Relaxed crystal structures

EuNi5As3 (Cmcm), relaxed in r2SCAN:
{"group": "Cmcm", "cell": {"a": 3.712, "b": 12.094, "c": 11.754}, "sites": [["Eu", "4c", 0, 0.164, 0.25], ["Ni", "4a", 0, 0, 0], ["Ni", "8f", 0, 0.1933, 0.5668], ["Ni", "8f", 0, 0.4513, 0.1444], ["As", "4c", 0, 0.8854, 0.25], ["As", "8f", 0, 0.3789, 0.543]]}

YNiAs (P63/mmc), relaxed in r2SCAN:
{"group": "P6_3/mmc", "cell": {"a": 4.018, "c": 7.778}, "sites": [["Y", "2a", 0, 0, 0], ["Ni", "2c", "1/3", "2/3", 0.25], ["As", "2d", "1/3", "2/3", 0.75]]}

YNiAs (P63/mmc), relaxed in PBE:
{"group": "P6_3/mmc", "cell": {"a": 4.049, "c": 7.771}, "sites": [["Y", "2a", 0, 0, 0], ["Ni", "2c", "1/3", "2/3", 0.25], ["As", "2d", "1/3", "2/3", 0.75]]}

Li3Ni2CuSi2 (P-4m2), relaxed in r2SCAN:
{"group": "P-4m2", "cell": {"a": 3.974, "c": 5.637}, "sites": [["Cu", "1a", 0, 0, 0], ["Li", "1c", 0.5, 0.5, 0.5], ["Ni", "1b", 0.5, 0.5, 0], ["Ni", "1d", 0, 0, 0.5], ["Si", "2g", 0, 0.5, 0.243], ["Li", "2g", 0, 0.5, 0.7468]]}

Li7Ni4Si4 (P-43m), no spin, relaxed in r2SCAN:
{"group": "P-43m", "cell": {"a": 5.61}, "sites": [["Li", "4e", 0.2611, 0.2611, 0.2611], ["Li", "3d", 0.5, 0, 0], ["Si", "4e", 0.7398, 0.7398, 0.7398], ["Ni", "1a", 0, 0, 0], ["Ni", "3c", 0, 0.5, 0.5]]}

MgMn2Ni3As3 (Imm2), relaxed in r2SCAN:
{"group": "Imm2", "cell": {"a": 3.999, "b": 11.971, "c": 5.642}, "sites": [["Mg", "2a", 0, 0, 0], ["Mn", "4d", 0, 0.333, -0.0006], ["As", "2a", 0, 0, 0.4977], ["As", "4d", 0, 0.3337, 0.5021], ["Ni", "4d", 0, 0.1695, 0.2545], ["Ni", "2b", 0, 0.5, 0.2412]]}
